Relaxed crystal structures

Nb11Ga4 (P2/m), relaxed in r2SCAN:
{"group": "P2/m", "cell": {"a": 9.981, "b": 5.115, "c": 10.099, "beta": 90.64}, "sites": [["Nb", "2m", 0.128, 0, 0.4636], ["Nb", "2m", 0.256, 0, 0.932], ["Nb", "2m", 0.3968, 0, 0.3945], ["Nb", "2m", 0.4635, 0, 0.128], ["Nb", "2n", 0.0366, 0.5, 0.6228], ["Nb", "2n", 0.1027, 0.5, 0.8937], ["Nb", "2n", 0.3725, 0.5, 0.9631], ["Nb", "4o", 0.1796, 0.2503, 0.1846], ["Nb", "4o", 0.3188, 0.2453, 0.6776], ["Ga", "1a", 0, 0, 0], ["Ga", "1h", 0.5, 0.5, 0.5], ["Ga", "2m", 0.0672, 0, 0.7335], ["Ga", "2n", 0.2379, 0.5, 0.4327], ["Ga", "2n", 0.4321, 0.5, 0.2384]]}

Nb11Ga4 (P2/m), relaxed in PBEsol:
{"group": "P2/m", "cell": {"a": 9.893, "b": 5.083, "c": 10.006, "beta": 90.6}, "sites": [["Nb", "2m", 0.1281, 0, 0.4636], ["Nb", "2m", 0.2563, 0, 0.932], ["Nb", "2m", 0.3968, 0, 0.3944], ["Nb", "2m", 0.4631, 0, 0.1284], ["Nb", "2n", 0.0365, 0.5, 0.6225], ["Nb", "2n", 0.1032, 0.5, 0.8932], ["Nb", "2n", 0.3727, 0.5, 0.963], ["Nb", "4o", 0.1796, 0.2504, 0.1843], ["Nb", "4o", 0.3188, 0.2458, 0.6778], ["Ga", "1a", 0, 0, 0], ["Ga", "1h", 0.5, 0.5, 0.5], ["Ga", "2m", 0.0671, 0, 0.7336], ["Ga", "2n", 0.238, 0.5, 0.4325], ["Ga", "2n", 0.4321, 0.5, 0.2381]]}

Nb11Al4 (P2/m), relaxed in r2SCAN:
{"group": "P2/m", "cell": {"a": 10.06, "b": 5.119, "c": 10.138, "beta": 90.52}, "sites": [["Nb", "2m", 0.1265, 0, 0.4651], ["Nb", "2m", 0.2567, 0, 0.9332], ["Nb", "2m", 0.3967, 0, 0.3947], ["Nb", "2m", 0.464, 0, 0.1279], ["Nb", "2n", 0.0349, 0.5, 0.6218], ["Nb", "2n", 0.1046, 0.5, 0.8936], ["Nb", "2n", 0.3745, 0.5, 0.9635], ["Nb", "4o", 0.1805, 0.2501, 0.1841], ["Nb", "4o", 0.3182, 0.2447, 0.679], ["Al", "1a", 0, 0, 0], ["Al", "1h", 0.5, 0.5, 0.5], ["Al", "2m", 0.066, 0, 0.7369], ["Al", "2n", 0.2401, 0.5, 0.4337], ["Al", "2n", 0.4322, 0.5, 0.2411]]}

Ta11In4 (P2/m), relaxed in r2SCAN:
{"group": "P2/m", "cell": {"a": 10.242, "b": 5.307, "c": 10.328, "beta": 90.44}, "sites": [["Ta", "2m", 0.1297, 0, 0.4643], ["Ta", "2m", 0.2685, 0, 0.9355], ["Ta", "2m", 0.3964, 0, 0.3957], ["Ta", "2m", 0.4657, 0, 0.1281], ["Ta", "2n", 0.0366, 0.5, 0.6279], ["Ta", "2n", 0.1056, 0.5, 0.8975], ["Ta", "2n", 0.3647, 0.5, 0.9626], ["Ta", "4o", 0.1827, 0.2503, 0.1815], ["Ta", "4o", 0.3163, 0.2446, 0.6837], ["In", "1a", 0, 0, 0], ["In", "1h", 0.5, 0.5, 0.5], ["In", "2m", 0.0667, 0, 0.7354], ["In", "2n", 0.2335, 0.5, 0.4344], ["In", "2n", 0.4351, 0.5, 0.2327]]}

Ta11Ga4 (P2/m), relaxed in r2SCAN:
{"group": "P2/m", "cell": {"a": 9.908, "b": 5.171, "c": 10.026, "beta": 90.55}, "sites": [["Ta", "2m", 0.1291, 0, 0.463], ["Ta", "2m", 0.2576, 0, 0.9328], ["Ta", "2m", 0.3972, 0, 0.3968], ["Ta", "2m", 0.4639, 0, 0.1296], ["Ta", "2n", 0.0373, 0.5, 0.6268], ["Ta", "2n", 0.1014, 0.5, 0.897], ["Ta", "2n", 0.3695, 0.5, 0.9628], ["Ta", "4o", 0.181, 0.2503, 0.1852], ["Ta", "4o", 0.3184, 0.2465, 0.6781], ["Ga", "1a", 0, 0, 0], ["Ga", "1h", 0.5, 0.5, 0.5], ["Ga", "2m", 0.0674, 0, 0.7333], ["Ga", "2n", 0.2354, 0.5, 0.434], ["Ga", "2n", 0.4329, 0.5, 0.2371]]}
